Relaxed surfaces of CHF2Be (P-3m1)

Miller indices refer to the conventional cell with roughly a = 5.1 Å, c = 17.9 Å. A slab's termination, or an adsorbate's site, needn't be the most stable one. Unless it was free, the lattice is the bulk crystal's, which may come from another functional.

A (0001) slab (8 Be, 8 C, 16 F and 8 H atoms), relaxed in r2SCAN+rVV10 with the first 12 atoms held:
40
Lattice="5.0526 0 0 -2.5263 4.3757 0 0 0 29.3582" pbc="T T F"
F 1.263 0.729 11.759
F 3.789 0.729 11.759
F 2.526 2.917 11.759
Be 0 0 12.257
Be 2.526 1.459 12.258
F 0 0 13.81
F 2.526 1.459 13.811
Be 0 0 15.362
Be 2.526 1.459 15.365
F 1.263 0.729 15.863
F 3.79 0.729 15.863
F 2.526 2.917 15.863
H 1.262 0.729 6.707
H 3.791 0.729 6.707
H 0 2.917 6.706
H 2.526 2.918 6.707
C 1.263 0.729 7.811
C 3.79 0.729 7.811
C 0 2.917 7.81
C 2.526 2.917 7.811
C 0 1.459 8.271
C 2.526 1.459 8.269
C -1.263 3.646 8.271
C 1.263 3.646 8.271
H 0 1.462 9.375
H 2.526 1.459 9.372
H -1.26 3.645 9.375
H 1.26 3.645 9.375
F 0 1.458 18.568
F -1.263 3.647 18.568
F 1.263 3.647 18.568
Be 0 0 19.07
Be 0 2.917 19.067
F 0 0 20.622
F 0 2.917 20.621
Be 0 0 22.176
Be 0 2.917 22.175
F 0 1.459 22.676
F -1.263 3.646 22.676
F 1.263 3.646 22.676

A (0001) slab (8 Be, 8 C, 16 F and 8 H atoms), relaxed in r2SCAN+rVV10:
40
Lattice="5.0526 0 0 -2.5263 4.3757 0 0 0 29.0587" pbc="T T F"
F 0 1.459 6.71
F -1.263 3.646 6.71
F 1.263 3.646 6.71
Be 0 0 7.209
Be 0 2.917 7.208
F 0 0 8.762
F 0 2.917 8.762
Be 0 0 10.315
Be 0 2.917 10.314
F 0 1.459 10.813
F -1.263 3.646 10.813
F 1.263 3.646 10.813
H 1.265 0.73 13.196
H 3.788 0.73 13.196
H 0 2.917 13.197
H 2.526 2.915 13.196
C 1.263 0.729 14.3
C 3.789 0.729 14.3
C 0 2.917 14.3
C 2.526 2.917 14.3
C 0 1.459 14.759
C 2.526 1.459 14.759
C -1.263 3.646 14.759
C 1.263 3.646 14.759
H 0 1.461 15.863
H 2.526 1.459 15.862
H -1.261 3.645 15.863
H 1.261 3.645 15.863
F 1.263 0.729 18.246
F 3.789 0.729 18.246
F 2.526 2.917 18.246
Be 0 0 18.744
Be 2.526 1.459 18.744
F 0 0 20.297
F 2.526 1.459 20.297
Be 0 0 21.849
Be 2.526 1.459 21.851
F 1.263 0.729 22.349
F 3.79 0.729 22.349
F 2.526 2.917 22.349
